Relaxed point defects in TaCu3Se4 (P-43m)

Each is one defect in a periodic cell, named by the atoms that it adds and removes. Nearby atoms may have rearranged, and its site needn't be the most stable one. Unless it was free, the lattice is the bulk crystal's, which may come from another functional.

Ta in place of one Se atom (Cu18Se23Ta7, charge -1, atomic moments summing to 1.4 μB), loosely relaxed in r2SCAN+rVV10:
48
Lattice="-5.6138 -5.6138 5.6138 -5.6138 5.6138 5.6138 -5.6138 0 -11.2276" pbc="T T T"
Se -7.004 -1.365 -9.774
Cu -5.487 0.116 -8.417
Se -7.01 1.384 -7.017
Cu -11.202 -2.759 -5.618
Ta -5.658 -0.071 -5.599
Cu -8.443 0.019 -5.591
Ta -11.073 -5.394 -5.438
Se -7.098 -1.51 -4.202
Se -4.245 1.34 -4.167
Se -9.818 1.456 -4.201
Ta -9.593 -3.749 -3.908
Cu -5.659 -0.099 -2.799
Cu -11.195 -0.007 -2.826
Se -9.801 -1.508 -1.463
Se -7.056 -4.213 -1.418
Se -4.176 -1.427 -1.4
Se -15.377 -1.346 -1.36
Se -12.614 1.383 -1.399
Se -7.018 1.386 -1.42
Se -9.817 4.197 -1.404
Cu -11.247 -2.857 0.027
Cu -5.603 -2.81 0.006
Ta -11.213 -0.069 -0.033
Cu -8.4 -0.07 -0.042
Ta -5.582 -0.004 0.006
Cu -2.742 -0.006 -0.022
Cu -11.197 2.757 -0.006
Cu -5.611 2.806 0.021
Cu -8.44 5.585 0.027
Cu -14.043 0.18 0.162
Se -12.648 -1.397 1.416
Se -7.003 -1.407 1.433
Se -9.785 1.342 1.384
Se -4.168 1.42 1.397
Se -7.019 4.199 1.446
Cu -11.217 -0.018 2.811
Cu -5.62 0.073 2.802
Se -7.035 -4.173 4.186
Se -9.807 -1.395 4.232
Se -4.215 -1.348 4.186
Se -7.04 1.489 4.189
Ta -11.246 0.003 5.64
Cu -8.429 0.069 5.606
Ta -5.631 0.07 5.595
Cu -5.622 2.915 5.606
Se -7.023 -1.375 7.001
Se -9.836 1.413 7.049
Cu -11.235 -0.016 8.489

Ta in place of one Se atom (Cu18Se23Ta7, charge -3, atomic moments summing to 1.3 μB), relaxed in r2SCAN+rVV10:
48
Lattice="-5.6138 -5.6138 5.6138 -5.6138 5.6138 5.6138 -5.6138 0 -11.2276" pbc="T T T"
Se -6.976 -1.338 -9.746
Cu -5.429 0.098 -8.352
Se -7.029 1.366 -7.01
Ta -5.686 -0.096 -5.582
Cu -8.46 0.021 -5.56
Cu -11.128 -2.711 -5.514
Ta -11.003 -5.347 -5.38
Se -7.148 -1.554 -4.174
Se -4.242 1.331 -4.167
Se -9.833 1.491 -4.212
Ta -9.52 -3.821 -3.878
Cu -5.666 -0.113 -2.8
Cu -11.181 0.008 -2.842
Se -7.104 -4.231 -1.473
Se -9.794 -1.559 -1.528
Se -4.16 -1.417 -1.4
Se -15.355 -1.306 -1.369
Se -12.617 1.369 -1.398
Se -7.028 1.381 -1.433
Se -9.82 4.136 -1.368
Cu -5.646 -2.809 -0.062
Ta -11.198 -0.103 -0.064
Cu -8.406 -0.093 -0.078
Cu -11.221 -2.88 -0.01
Ta -5.578 0.001 0.005
Cu -2.714 0.019 0
Cu -11.232 2.734 0.032
Cu -5.624 2.809 0.018
Cu -8.456 5.578 0.022
Cu -13.97 0.129 0.204
Se -12.616 -1.471 1.413
Se -7.016 -1.42 1.408
Se -9.781 1.316 1.381
Se -4.179 1.437 1.398
Se -7.021 4.203 1.453
Cu -11.233 -0.034 2.79
Cu -5.642 0.08 2.791
Se -6.994 -4.113 4.243
Se -9.816 -1.4 4.229
Se -4.23 -1.327 4.184
Se -7.067 1.522 4.153
Ta -11.272 0.013 5.614
Cu -8.452 0.103 5.59
Ta -5.652 0.104 5.586
Cu -5.628 2.96 5.574
Se -7.056 -1.331 6.994
Se -9.877 1.453 7.017
Cu -11.248 0.02 8.498

Ta in place of one Se atom (Cu18Se23Ta7, charge +2, atomic moments summing to 0.7 μB), loosely relaxed in r2SCAN+rVV10:
48
Lattice="-5.6138 -5.6138 5.6138 -5.6138 5.6138 5.6138 -5.6138 0 -11.2276" pbc="T T T"
Cu -5.342 -0.08 -8.537
Se -7.047 1.305 -7.093
Cu -10.962 -2.895 -5.687
Ta -5.543 -0.114 -5.672
Ta -11.191 -5.539 -5.557
Cu -8.43 -0.181 -5.572
Cu -11.151 2.829 -5.641
Cu -9.279 -4.35 -4.334
Se -6.963 -1.527 -4.267
Se -4.184 1.331 -4.26
Se -9.764 1.359 -4.254
Se -12.601 4.16 -4.233
Ta -11.085 -3.101 -3.114
Cu -11.192 -0.066 -2.875
Cu -5.59 -0.077 -2.87
Se -9.733 -1.545 -1.534
Se -4.129 -1.46 -1.488
Se -12.637 1.304 -1.463
Se -6.99 1.358 -1.484
Se -9.73 4.099 -1.443
Se -15.34 -1.275 -1.268
Cu -11.227 -2.899 -0.071
Cu -5.558 -2.868 -0.093
Ta -11.269 -0.09 -0.065
Ta -5.557 -0.061 -0.075
Cu -2.748 -0.04 -0.077
Cu -11.202 2.695 -0.134
Cu -8.343 0.017 0.001
Cu -5.589 2.754 -0.029
Cu -8.365 5.536 -0.02
Se -12.65 -1.472 1.32
Se -6.986 -1.471 1.341
Se -9.826 1.309 1.331
Se -4.157 1.368 1.347
Se -6.97 4.151 1.42
Cu -11.224 -0.121 2.736
Cu -5.612 -0.003 2.716
Se -6.967 -4.211 4.143
Se -9.783 -1.467 4.149
Se -4.17 -1.408 4.079
Se -12.618 1.329 4.134
Se -6.943 1.434 4.139
Cu -8.436 0.079 5.42
Ta -5.562 -0.007 5.521
Ta -11.197 -0.063 5.584
Se -7.056 -1.438 6.94
Se -9.772 1.372 6.971
Cu -11.146 -0.049 8.429

Ta in place of one Se atom (Cu18Se23Ta7, charge +4, atomic moments summing to 0.7 μB), loosely relaxed in r2SCAN+rVV10:
48
Lattice="-5.6138 -5.6138 5.6138 -5.6138 5.6138 5.6138 -5.6138 0 -11.2276" pbc="T T T"
Cu -5.342 -0.085 -8.531
Se -7.067 1.321 -7.13
Cu -10.964 -2.899 -5.721
Ta -5.541 -0.102 -5.669
Cu -11.138 2.817 -5.667
Ta -11.153 -5.572 -5.576
Cu -8.425 -0.17 -5.529
Cu -9.244 -4.32 -4.287
Se -6.945 -1.524 -4.262
Se -4.202 1.351 -4.26
Se -9.775 1.361 -4.238
Se -12.563 4.166 -4.246
Ta -11.153 -3.065 -3.103
Cu -11.216 -0.075 -2.869
Cu -5.591 -0.068 -2.868
Se -9.754 -1.597 -1.588
Se -4.125 -1.46 -1.489
Se -6.997 1.363 -1.477
Se -12.646 1.304 -1.444
Se -9.715 4.12 -1.439
Se -15.316 -1.301 -1.304
Cu -11.244 -2.898 -0.094
Cu -5.561 -2.864 -0.1
Ta -11.264 -0.092 -0.063
Ta -5.559 -0.063 -0.078
Cu -2.743 -0.045 -0.077
Cu -11.193 2.695 -0.139
Cu -8.343 0.016 -0.004
Cu -5.595 2.754 -0.024
Cu -8.367 5.568 -0.007
Se -12.643 -1.467 1.323
Se -6.992 -1.47 1.342
Se -9.823 1.307 1.325
Se -4.149 1.362 1.349
Se -6.985 4.166 1.421
Cu -11.221 -0.111 2.733
Cu -5.607 -0.017 2.72
Se -4.144 -1.401 4.103
Se -12.628 1.346 4.127
Se -6.942 -4.24 4.161
Se -9.787 -1.472 4.158
Se -6.941 1.421 4.152
Cu -8.439 0.073 5.42
Ta -5.562 -0.01 5.538
Ta -11.207 -0.054 5.577
Se -7.097 -1.46 6.968
Se -9.772 1.375 6.963
Cu -11.139 -0.064 8.414

Ta in place of one Se atom (Cu18Se23Ta7, charge -2, atomic moments summing to 2 μB), loosely relaxed in r2SCAN+rVV10:
48
Lattice="-5.6138 -5.6138 5.6138 -5.6138 5.6138 5.6138 -5.6138 0 -11.2276" pbc="T T T"
Se -6.985 -1.345 -9.76
Cu -5.449 0.143 -8.399
Se -7.03 1.383 -7.004
Ta -5.679 -0.083 -5.604
Cu -8.453 0.031 -5.566
Cu -11.164 -2.747 -5.549
Ta -11.026 -5.37 -5.409
Se -7.128 -1.54 -4.192
Se -4.251 1.325 -4.171
Se -9.832 1.473 -4.2
Ta -9.493 -3.744 -3.871
Cu -5.667 -0.117 -2.803
Cu -11.19 0.006 -2.827
Se -9.802 -1.536 -1.492
Se -7.084 -4.225 -1.449
Se -4.166 -1.42 -1.402
Se -15.374 -1.339 -1.37
Se -12.614 1.378 -1.406
Se -7.017 1.38 -1.424
Se -9.826 4.178 -1.41
Cu -8.407 -0.08 -0.059
Cu -11.244 -2.861 0.023
Cu -5.626 -2.808 -0.036
Ta -11.216 -0.084 -0.049
Ta -5.579 -0.002 0.004
Cu -2.727 0.002 -0.011
Cu -11.208 2.752 -0.002
Cu -5.612 2.808 0.021
Cu -8.455 5.575 0.017
Cu -14.018 0.154 0.168
Se -12.645 -1.427 1.414
Se -7.005 -1.412 1.418
Se -9.79 1.331 1.38
Se -4.174 1.422 1.401
Se -7.022 4.202 1.443
Cu -11.226 -0.032 2.799
Cu -5.617 0.06 2.802
Se -7.012 -4.153 4.216
Se -9.809 -1.393 4.234
Se -4.216 -1.349 4.198
Se -7.041 1.491 4.173
Ta -11.263 0.011 5.625
Cu -8.437 0.089 5.603
Ta -5.637 0.073 5.601
Cu -5.632 2.931 5.594
Se -7.047 -1.349 7.006
Se -9.863 1.432 7.03
Cu -11.245 -0.006 8.492

Ta in place of one Se atom (Cu18Se23Ta7, charge -4, atomic moments summing to 0.7 μB), relaxed in r2SCAN+rVV10:
48
Lattice="-5.6138 -5.6138 5.6138 -5.6138 5.6138 5.6138 -5.6138 0 -11.2276" pbc="T T T"
Se -6.971 -1.331 -9.743
Cu -5.399 0.106 -8.342
Se -7.028 1.365 -6.999
Ta -5.687 -0.09 -5.578
Cu -2.845 -0.026 -5.604
Cu -11.137 -2.702 -5.514
Cu -8.453 0.023 -5.528
Ta -10.991 -5.333 -5.369
Se -7.151 -1.59 -4.174
Se -4.234 1.334 -4.171
Se -9.831 1.497 -4.208
Ta -9.518 -3.803 -3.875
Cu -5.68 -0.099 -2.801
Cu -11.165 0.014 -2.841
Se -7.117 -4.218 -1.484
Se -9.793 -1.587 -1.536
Se -4.166 -1.425 -1.415
Se -15.353 -1.3 -1.369
Se -12.609 1.375 -1.398
Se -7.035 1.386 -1.435
Se -9.813 4.112 -1.361
Cu -5.647 -2.809 -0.065
Ta -11.195 -0.097 -0.07
Cu -8.409 -0.084 -0.085
Cu -11.213 -2.875 -0.011
Ta -5.575 -0.001 0.009
Cu -2.716 0.013 -0.006
Cu -11.226 2.738 0.035
Cu -5.621 2.807 0.022
Cu -13.962 0.143 0.221
Se -12.614 -1.492 1.409
Se -7.033 -1.431 1.4
Se -9.789 1.314 1.391
Se -4.181 1.433 1.404
Se -7.026 4.196 1.452
Cu -11.257 -0.026 2.788
Cu -5.648 0.049 2.79
Se -7.064 1.525 4.144
Se -6.995 -4.114 4.242
Se -9.821 -1.406 4.221
Se -4.219 -1.326 4.193
Ta -11.281 0.015 5.605
Cu -8.454 0.095 5.576
Ta -5.652 0.111 5.586
Cu -5.627 2.964 5.573
Se -7.058 -1.324 7
Se -9.88 1.451 7.009
Cu -11.253 0.016 8.494

Ta in place of one Cu atom (Cu17Se24Ta7, charge +2), loosely relaxed in r2SCAN+rVV10:
48
Lattice="-5.6138 -5.6138 5.6138 -5.6138 5.6138 5.6138 -5.6138 0 -11.2276" pbc="T T T"
Cu -5.614 -0.07 -8.421
Se -7.027 1.389 -7.062
Cu -8.415 -0.021 -5.609
Ta -5.62 -0.006 -5.609
Cu -2.812 0.004 -5.614
Cu -11.224 2.806 -5.552
Se -7.028 -1.409 -4.177
Se -9.809 1.392 -4.175
Se -9.816 -4.137 -4.147
Cu -11.219 -0.07 -2.821
Cu -5.609 0.02 -2.802
Se -12.639 1.461 -1.478
Se -7.034 -4.187 -1.413
Se -9.773 -1.408 -1.421
Se -4.195 -1.405 -1.43
Se -7.028 1.426 -1.412
Se -9.818 4.169 -1.398
Cu -11.221 -2.812 -0.078
Cu -5.601 -2.793 0.002
Ta -14.045 -0.019 -0.011
Ta -11.164 -0.006 0.005
Cu -8.383 0.002 0.007
Ta -5.61 0.007 0
Cu -2.832 0.003 -0.012
Ta -0.066 0.001 -0.003
Cu -5.609 2.819 0.009
Cu -11.23 2.799 0.053
Se -9.827 -4.182 1.393
Se -7.019 -1.411 1.429
Se -1.446 -1.417 1.408
Se -9.783 1.409 1.419
Se -4.189 1.426 1.411
Se -7.023 4.221 1.434
Se -12.636 -1.491 1.477
Cu -11.225 0.048 2.81
Cu -5.617 0.025 2.798
Se -4.206 4.131 4.121
Se -7.056 -4.199 4.188
Se -9.823 -1.398 4.182
Se -4.196 -1.398 4.173
Se -7.012 1.441 4.21
Cu -5.615 -2.805 5.539
Ta -11.229 0.008 5.615
Cu -8.422 0.009 5.592
Ta -5.611 0.002 5.601
Se -7.03 -1.444 6.994
Se -9.799 1.425 7.023
Cu -11.232 0.059 8.416

Ta in place of one Cu atom (Cu17Se24Ta7, charge +1, atomic moments summing to 0.7 μB), loosely relaxed in r2SCAN+rVV10:
48
Lattice="-5.6138 -5.6138 5.6138 -5.6138 5.6138 5.6138 -5.6138 0 -11.2276" pbc="T T T"
Cu -5.629 -0.053 -8.417
Se -7.021 1.403 -7.045
Cu -8.417 -0.01 -5.61
Ta -5.616 -0.006 -5.612
Cu -11.25 2.8 -5.57
Se -9.822 -4.145 -4.153
Se -7.031 -1.41 -4.185
Se -9.815 1.401 -4.188
Cu -11.208 -0.057 -2.824
Cu -5.615 0.012 -2.808
Se -12.627 1.465 -1.471
Se -7.024 -4.192 -1.42
Se -9.768 -1.412 -1.428
Se -4.203 -1.407 -1.428
Se -7.025 1.425 -1.418
Se -9.82 4.179 -1.411
Cu -11.188 -2.819 -0.051
Cu -5.605 -2.798 0.003
Ta -14.04 -0.025 -0.013
Ta -11.156 -0.001 0.004
Cu -8.378 0.003 0.002
Ta -5.613 0.005 -0.001
Cu -2.84 0.006 -0.015
Ta -0.069 0 -0.006
Cu -5.613 2.815 0.009
Cu -11.206 2.808 0.053
Se -9.809 -4.202 1.403
Se -7.021 -1.413 1.425
Se -1.457 -1.42 1.417
Se -9.766 1.418 1.427
Se -4.196 1.423 1.412
Se -7.035 4.216 1.419
Se -12.609 -1.48 1.484
Cu -11.185 0.041 2.823
Cu -5.622 0.021 2.799
Se -4.227 4.134 4.123
Se -7.064 -4.189 4.18
Se -9.81 -1.411 4.198
Se -4.202 -1.397 4.179
Se -7.028 1.429 4.202
Cu -5.629 -2.798 5.554
Cu -14.036 0.004 5.596
Ta -11.229 0.003 5.615
Cu -8.427 0.009 5.597
Ta -5.617 0.003 5.605
Se -7.035 -1.431 7.005
Se -9.807 1.42 7.025
Cu -11.252 0.047 8.408
